Relaxed surfaces of Cu5Se5Bi5O10SrPb4 (P4/n)

Miller indices refer to the conventional cell with roughly a = 8.8 Å, c = 13.9 Å. A slab's termination, or an adsorbate's site, needn't be the most stable one. Unless it was free, the lattice is the bulk crystal's, which may come from another functional.

A (001) slab (10 Bi, 10 Cu, 20 O, 8 Pb, 10 Se and 2 Sr atoms), relaxed in r2SCAN+rVV10:
60
Lattice="8.8222 0 0 0 8.8222 0 0 0 26.75" pbc="T T F"
Pb 8.409 1.335 7.752
Pb 4.824 3.076 7.752
Pb 1.335 4.824 7.752
Sr 6.617 6.617 7.785
Pb 3.076 8.409 7.752
O 6.617 2.206 8.901
O 5.681 4.797 8.944
O 8.436 5.681 8.944
O 2.206 6.617 8.901
O 4.797 7.553 8.944
O 7.553 8.436 8.944
O 1.356 0.44 8.951
O 3.971 1.356 8.951
O 0.44 3.055 8.951
O 3.055 3.971 8.951
Bi 5.744 0.446 10.174
Bi 2.206 2.206 10.222
Bi 7.49 3.965 10.174
Bi 3.965 5.744 10.174
Bi 0.446 7.49 10.174
Se 6.617 6.617 11.802
Se 8.393 1.332 11.856
Se 4.84 3.079 11.856
Se 1.332 4.84 11.856
Se 3.079 8.393 11.856
Cu 1.331 0.443 13.395
Cu 3.968 1.331 13.395
Cu 6.617 2.206 13.375
Cu 0.443 3.08 13.395
Cu 3.08 3.968 13.395
Cu 5.742 4.854 13.355
Cu 8.379 5.742 13.355
Cu 2.206 6.617 13.375
Cu 4.854 7.491 13.355
Cu 7.491 8.379 13.355
Se 5.743 0.429 14.894
Se 2.206 2.206 14.948
Se 7.491 3.982 14.894
Se 3.982 5.743 14.894
Se 0.429 7.491 14.894
Bi 6.617 6.617 16.528
Bi 8.376 1.333 16.576
Bi 4.857 3.078 16.576
Bi 1.333 4.857 16.576
Bi 3.078 8.376 16.576
O 1.269 0.386 17.806
O 4.025 1.269 17.806
O 6.617 2.206 17.849
O 0.386 3.142 17.806
O 3.142 4.025 17.806
O 5.767 4.852 17.799
O 8.382 5.767 17.799
O 2.206 6.617 17.849
O 4.852 7.466 17.799
O 7.466 8.382 17.799
Pb 5.746 0.413 18.998
Sr 2.206 2.206 18.965
Pb 7.488 3.998 18.998
Pb 3.998 5.746 18.998
Pb 0.413 7.488 18.998
